Relaxed structures: amorphous Si61B32Zn7 oxide

A learned potential made each cell by melting and quenching, and DFT then relaxed it at 0 K.

A cell of the glass, with its volume free (B12O64Si22Zn2), relaxed in r2SCAN+rVV10:
100
Lattice="11.2443 0 0 0 11.2443 0 0 0 11.2443" pbc="T T T"
O 1.099 8.401 0.047
O 3.24 6.001 0.188
Zn 2.85 7.836 0.172
B 0.397 9.462 0.441
Si 5.33 9.416 0.479
O 0.997 10.708 0.634
Si 3.77 2.518 0.696
B 9.156 5.783 0.716
O 7.923 5.207 0.849
O 10.261 9.387 0.764
Si 6.279 0.871 0.896
O 5.339 2.176 0.872
O 2.911 1.215 1.04
O 4.576 8.243 1.248
O 5.385 10.816 1.301
Si 3.867 5.312 1.453
O 5.484 5.399 1.614
Si 1.922 0.176 1.724
O 3.421 3.768 1.665
O 9.966 5.807 1.812
O 7.462 1.128 1.974
Si 6.956 5.015 2.13
Si 9.752 9.348 2.3
O 1.196 6.336 2.54
O 8.191 9.095 2.641
O 2.72 10.264 2.581
O 1.027 0.979 2.818
O 7.007 3.561 2.787
O 3.505 6.196 2.878
Si 10.859 6.565 2.878
O 10.602 8.146 2.995
O 10.096 10.742 3.038
B 2.291 6.836 3.128
Zn 4.891 7.59 3.071
Si 7.521 2.12 3.26
O 7.35 6.057 3.314
Si 0.068 0.163 3.837
O 9.024 2.23 3.838
O 5.819 8.956 3.796
O 2.378 7.992 3.851
Si 2.353 9.607 4.023
Si 7.369 9.119 4.07
O 10.623 5.906 4.335
O 6.535 1.579 4.43
O 0.932 10.2 4.509
Si 7.283 6.387 4.899
O 7.666 10.496 4.894
O 10.799 1.173 4.967
B 9.73 2.007 4.99
O 7.881 7.878 5.032
O 3.437 9.912 5.167
O 5.665 6.269 5.277
O 1.462 5.659 5.405
B 0.224 6.251 5.357
Si 6.715 0.395 5.539
B 3.98 11.057 5.677
O 3.21 0.925 5.877
O 8.021 5.342 5.894
O 5.292 11.074 5.979
O 9.395 2.571 6.184
O 2.072 3.252 6.174
O 11.089 7.232 6.204
O 3.849 5.274 6.444
B 5.148 5.673 6.422
Si 2.308 4.83 6.507
O 7.407 1.008 6.859
Si 2.317 1.81 6.872
O 0.963 0.987 7.236
O 11.15 9.675 7.255
Si 8.423 2.135 7.404
Si 7.573 5.053 7.446
O 5.982 5.447 7.496
Si 0.242 8.098 7.498
O 1.871 8.056 7.737
O 7.697 3.499 7.861
O 1.651 5.149 7.952
O 4.011 9.034 8.096
B 2.643 9.109 8.137
Si 0.64 10.887 8.074
O 3.103 2.106 8.27
O 8.506 5.93 8.423
O 2.081 10.295 8.559
O 9.187 1.463 8.656
O 10.654 7.474 8.728
B 0.876 4.436 8.84
O 6.069 10.051 8.762
B 9.556 0.23 9.121
O 10.835 4.823 9.087
B 4.824 9.566 9.054
Si 9.894 6.141 9.239
O 10.892 11.221 9.301
B 2.668 2.789 9.37
O 1.395 3.329 9.442
O 8.661 10.461 9.371
Si 7.165 10.392 9.939
O 3.521 2.907 10.408
O 4.356 9.526 10.365
O 6.881 0.586 10.658
O 9.568 6.321 10.797
O 6.841 9.243 11.078

A cell of the glass, with its volume free (B12O65Si22Zn3), relaxed in r2SCAN+rVV10:
102
Lattice="11.2836 0 0 0 11.2836 0 0 0 11.2836" pbc="T T T"
O 6.381 1.767 0.146
O 4.724 6.318 0.101
O 8.786 3.448 0.705
O 9.766 9.287 0.662
O 1.1 5.303 0.764
O 0.063 11.117 0.827
O 4.779 3.812 0.861
B 10.096 10.602 0.872
Si 1.692 11.098 0.945
O 6.597 10.854 1.027
O 8.99 0.165 1.113
Si 5.292 5.316 1.208
O 6.924 5.29 1.196
Si 5.558 2.471 1.369
O 2.157 1.263 1.5
B 7.715 11.048 1.724
Si 7.824 4.082 1.84
O 2.307 10.041 1.996
O 4.462 1.534 2.061
Si 0.898 5.346 2.333
B 3.133 1.59 2.405
O 6.754 2.965 2.374
O 4.784 5.783 2.656
O 10.831 6.19 2.69
O 0.661 3.84 2.926
O 8.659 4.646 3.071
O 2.172 6.022 3.09
O 7.684 11.098 3.072
B 2.282 9.527 3.241
O 2.773 1.928 3.671
Si 9.701 5.656 3.749
Si 3.63 5.745 3.772
O 1.054 9.206 3.769
O 3.45 9.307 3.929
O 9.237 9.569 3.874
B 8.582 10.765 4.033
O 8.887 6.93 4.293
O 10.558 2.094 4.42
Si 0.098 3.485 4.418
O 3.649 4.297 4.471
Si 2.884 2.96 4.917
O 10.471 4.76 4.875
O 3.99 6.884 4.85
Si 9.425 8.33 4.889
B 0.902 8.53 4.957
O 8.775 0.313 5.093
O 10.96 8.09 5.3
Si 3.509 8.362 5.268
O 1.367 3.294 5.406
Si 9.971 1.231 5.67
O 1.961 8.268 5.776
O 3.667 2.262 6.13
O 8.562 8.675 6.203
O 11.064 0.261 6.348
O 4.491 8.927 6.404
B 3.538 0.96 6.527
O 2.335 0.328 6.642
O 4.675 0.264 6.768
O 9.472 2.334 6.757
Si 0.946 0.374 7.501
Si 4.763 10.098 7.486
O 1.123 5.19 7.557
Si 8.995 8.808 7.741
O 7.375 1.26 7.833
O 7.686 3.934 7.81
O 3.642 5.911 7.861
Si 8.416 2.496 7.971
O 10.499 8.313 7.972
O 6.283 10.068 8.042
Zn 0.764 3.514 8.231
O 5.918 5.375 8.194
O 8.833 10.341 8.256
O 0.823 1.698 8.375
Si 2.104 6.106 8.41
B 4.855 6.233 8.358
O 0.876 10.28 8.37
B 7.148 4.946 8.529
O 1.728 7.698 8.495
Si 7.418 11.093 8.548
O 8.029 7.828 8.583
O 3.738 9.992 8.726
Si 0.552 8.756 8.768
O 5.031 7.412 9.032
O 9.111 2.508 9.435
O 7.921 5.477 9.62
O 2.139 5.606 9.982
Si 8.049 7.106 10.014
O 7.372 0.076 10.142
O 0.105 4.38 10.069
Si 3.866 10.259 10.32
Zn 9.561 4.209 10.395
O 0.131 8.665 10.361
O 4.968 0.098 10.567
Si 5.235 7.635 10.619
B 1.095 5.092 10.694
O 9.489 7.269 10.747
O 2.4 10.724 10.829
O 6.846 7.725 10.892
B 10.26 8.399 11.021
B 6.252 0.295 11.097
Zn 8.429 1.692 11.072
O 4.374 8.904 11.069

A cell of the glass, with its volume free (B12O66Si23Zn2), relaxed in r2SCAN+rVV10:
103
Lattice="11.4186 0 0 0 11.4186 0 0 0 11.4186" pbc="T T T"
O 0.842 5.331 0.039
B 10.434 1.834 0.085
O 2.471 9.334 0.43
O 8.104 10.509 0.437
O 2.678 6.674 0.631
Si 3.503 8.075 0.584
Si 9.36 4.315 0.696
O 9.885 2.792 0.897
Si 8.14 8.995 0.975
O 7.798 4.387 1.093
Si 4.643 3.272 1.227
Zn 1.846 4.45 1.25
O 6.701 8.568 1.553
O 10.079 5.355 1.7
O 5.152 1.834 1.802
O 3.152 3.402 1.762
O 0.172 7.612 1.838
O 5.603 4.403 1.896
O 4.379 8.211 1.926
O 9.258 8.989 2.147
B 6.947 4.365 2.157
B 5.617 8.578 2.371
Si 11.059 6.234 2.599
Si 10.62 8.529 2.848
O 5.465 11.182 3.199
Si 5.036 1.317 3.326
O 0.782 5.232 3.264
O 10.8 1.062 3.356
O 7.377 4.266 3.468
O 11.35 9.796 3.521
O 5.711 8.926 3.706
O 10.331 7.165 3.769
O 10.533 3.393 3.882
O 3.586 1.408 4.014
B 10.1 2.098 3.95
B 5.473 10.191 4.131
O 6.007 2.189 4.279
Si 11.355 11.232 4.27
Si 0.465 4.095 4.426
O 1.587 2.962 4.585
O 1.419 0.237 4.723
O 9.018 1.82 4.735
Si 6.396 3.708 4.661
O 5.102 4.702 4.784
Si 2.326 1.559 4.974
O 5.277 10.503 5.463
O 7.776 11.105 5.602
O 10.392 11.163 5.578
Si 9.049 0.619 5.832
O 0.236 4.848 5.877
O 2.998 5.885 5.939
Si 4.566 5.624 6.016
O 5.393 7.035 6.082
O 7.063 3.626 6.15
Si 6.544 10.553 6.468
O 2.672 1.614 6.559
Zn 1.772 6.819 6.819
O 6.895 9.04 6.91
O 10.794 2.665 7.02
O 8.993 1.216 7.344
Si 0.172 4.058 7.314
O 5.068 4.839 7.372
Si 5.83 7.911 7.355
Si 6.526 4.151 7.598
O 0.547 7.768 7.685
O 6.313 0.073 7.761
B 9.733 2.253 7.808
O 1.688 3.739 7.774
Si 2.407 2.289 8.004
O 7.732 5.113 8.125
O 4.537 8.598 8.073
O 10.795 4.814 8.508
O 6.52 7.077 8.548
B 7.691 6.385 8.614
O 3.775 2.481 8.794
O 6.317 3.067 8.767
O 1.418 1.402 8.938
O 9.438 2.897 8.986
O 8.825 6.933 9.085
Si 0.516 8.156 9.241
B 9.919 4.153 9.355
Si 6.556 11.382 9.367
O 1.1 9.649 9.515
Si 4.68 9.213 9.575
Si 5.111 2.492 9.686
O 3.579 10.388 9.734
O 8.084 0.263 9.817
O 6.145 9.871 9.788
O 1.503 7.138 10.035
O 10.507 8.235 10.009
O 5.579 1.009 10.106
B 9.262 7.71 10.105
B 1.082 1.261 10.258
Si 2.178 10.261 10.54
O 9.556 4.689 10.552
O 4.457 8.072 10.689
O 0.189 2.125 10.849
O 1.634 0.285 11.031
O 4.822 3.329 11.03
B 8.68 11.416 11.021
B 1.614 6.389 11.165
O 8.486 7.948 11.209
O 9.847 0.616 11.36

A cell of the glass, with its volume free (B10O62Si22Zn3), relaxed in r2SCAN+rVV10:
97
Lattice="11.3079 0 0 0 11.3079 0 0 0 11.3079" pbc="T T T"
Si 8.418 4.365 0.023
Si 1.304 8.444 0.16
O 8.748 2.789 0.347
O 2.792 8.038 0.281
Si 1.04 2.343 0.563
O 2.649 2.279 0.611
O 0.483 0.833 0.674
Si 4.227 2.369 0.805
O 9.052 7.603 0.917
Zn 4.286 7.975 1.406
O 5.766 9.103 1.377
O 8.631 5.043 1.519
O 0.353 8.247 1.479
O 8.602 0.455 1.634
O 4.907 1.204 1.779
Si 8.568 2.049 1.793
O 0.497 3.243 1.779
O 4.771 3.568 1.809
Si 10.164 8.316 2.004
Si 8.621 6.504 2.141
O 9.69 9.81 2.317
B 8.502 10.551 2.254
O 7.188 2.495 2.513
B 6.088 9.63 2.54
O 4.301 6.567 2.608
Si 5.596 2.424 2.683
O 9.765 2.51 2.785
B 10.865 3.308 2.773
O 7.374 10.101 2.825
O 7.266 6.813 2.95
O 9.853 7.108 3.079
O 5.138 9.67 3.592
O 2.17 5.372 3.69
O 11.077 4.135 3.842
Si 3.698 5.927 3.887
O 5.217 2.428 4.248
B 7.283 6.511 4.282
O 4.602 4.711 4.518
Si 1.191 4.485 4.585
O 7.953 5.371 4.695
B 5.142 10.175 4.832
O 1.896 3.06 4.918
B 4.931 3.519 5.04
O 3.602 6.964 5.157
O 6.72 7.375 5.173
O 6.135 11.049 5.251
Zn 0.8 1.818 5.504
O 4.124 9.903 5.733
O 0.797 5.276 5.962
Si 8.177 4.846 6.227
O 11.154 0.568 6.309
O 7.805 3.287 6.38
O 5.138 3.372 6.396
B 6.332 11.292 6.561
Si 3.673 7.021 6.74
O 9.64 5.19 6.758
Si 6.665 7.169 6.785
O 6.506 1.173 7.127
Si 6.452 2.774 7.131
O 7.094 5.655 7.136
Si 3.296 9.756 7.107
O 2.106 10.81 7.085
Si 11.157 5.078 7.247
O 5.166 7.458 7.281
O 2.725 8.242 7.257
O 3.289 5.619 7.431
O 6.337 10.192 7.44
O 7.767 8.113 7.494
Si 0.671 0.032 7.577
O 0.074 3.602 7.9
O 11.19 10.138 8.336
O 0.132 6.231 8.374
B 5.517 9.852 8.541
O 4.195 10.039 8.464
O 8.586 10.712 8.491
O 0.983 1.238 8.635
Si 7.741 9.295 8.594
O 6.44 3.226 8.665
O 2.544 3.43 8.736
Si 1.047 2.823 8.938
Si 3.156 4.931 8.881
Si 9.903 10.177 9.297
B 0.951 6.512 9.441
O 6.34 9.283 9.482
O 4.575 4.878 9.636
O 9.114 8.713 9.556
O 2.098 5.854 9.719
Si 5.72 3.777 9.99
O 9.326 5.165 10.289
Zn 9.637 6.993 10.318
O 0.461 7.492 10.315
O 0.592 3.03 10.473
O 4.967 2.511 10.684
O 10.254 10.948 10.656
O 6.837 4.452 10.934
O 1.078 10.015 11.081
B 0.192 11.033 11.254

A cell of the glass, with its volume free (B12O64Si22Zn2), relaxed in r2SCAN+rVV10:
100
Lattice="11.1374 0 0 0 11.1374 0 0 0 11.1374" pbc="T T T"
O 8.508 7.824 0.011
O 4.783 4.435 0.111
B 3.431 4.143 0.259
O 6.242 7.373 0.39
B 7.427 7.92 0.821
Si 4.74 7.707 0.949
O 7.205 3.969 1.112
O 2.777 10.392 1.066
Si 1.642 0.396 1.206
B 4.132 10.415 1.227
O 4.832 0.46 1.286
O 4.826 9.271 1.381
O 2.958 4.229 1.593
O 2.262 1.714 1.859
O 7.498 8.564 2.026
O 8.408 10.781 1.994
O 8.791 5.878 2.13
O 0.438 10.961 2.135
B 8.281 1.007 2.166
O 9.397 1.825 2.151
O 4.525 6.848 2.306
O 7.037 1.544 2.365
Si 7.649 4.758 2.443
Si 3.046 2.946 2.548
O 10.627 4.397 2.492
B 10.107 5.687 2.464
Si 5.468 1.233 2.556
B 7.669 9.781 2.586
O 4.624 2.592 2.766
O 6.384 5.501 3.05
O 10.78 6.777 2.988
Si 9.804 3.109 3.089
B 5.14 5.994 3.156
O 8.366 3.758 3.533
Si 0.399 10.616 3.711
O 7.112 9.953 3.836
O 5.252 0.319 3.885
O 0.847 9.059 3.876
O 2.303 3.102 3.983
Si 0.528 7.479 4.116
O 10.801 2.53 4.228
O 1.902 6.629 4.229
O 4.443 5.686 4.301
B 6.014 10.466 4.441
O 10.074 10.781 4.432
O 1.384 0.561 4.459
Si 1.189 2.178 4.696
Si 3.358 6.714 4.878
O 3.837 8.259 4.949
O 11.007 7.454 5.636
O 5.628 10.013 5.676
Si 9.684 10.854 6.011
Si 4.41 9.138 6.206
O 1.294 2.53 6.285
O 8.111 11.11 6.286
O 7.811 2.333 6.392
O 3.246 6.205 6.46
B 11.123 8.483 6.552
O 10.209 9.468 6.676
O 10.447 0.916 6.776
B 7.524 1.072 6.877
O 3.21 9.978 6.895
O 10.098 3.523 6.999
Si -0.001 2.313 7.217
O 4.923 8.067 7.316
O 1.139 8.444 7.35
Si 8.538 3.408 7.393
O 7.894 4.872 7.389
Zn 1.592 6.328 7.503
Si 4.288 6.646 7.729
O 5.48 5.611 7.896
O 6.771 0.946 8.024
Si 2.165 9.593 8.082
O 1.371 10.941 8.427
Si 6.994 5.673 8.471
O 0.487 5.386 8.585
O 7.531 7.177 8.653
O 0.354 2.153 8.818
O 8.453 2.71 8.869
O 3.165 6.638 8.864
O 10.1 7.432 9.192
O 8.396 9.539 9.242
Si 7.315 1.659 9.401
O 2.836 8.953 9.365
Si 0.453 0.627 9.457
Si 8.631 7.968 9.542
O 10.187 11.018 9.579
B 8.874 10.712 9.723
Si 0.071 6.403 9.837
O 7.008 4.939 9.888
B 2.701 7.611 9.97
Zn 0.86 4.034 10.222
O 8.016 0.501 10.276
O 6.245 2.45 10.3
O 1.329 7.323 10.255
O 2.668 3.755 10.383
O 1.073 0.812 10.907
Si 6.271 3.962 10.932
O 10.762 5.317 10.938
O 3.578 7.412 11.074
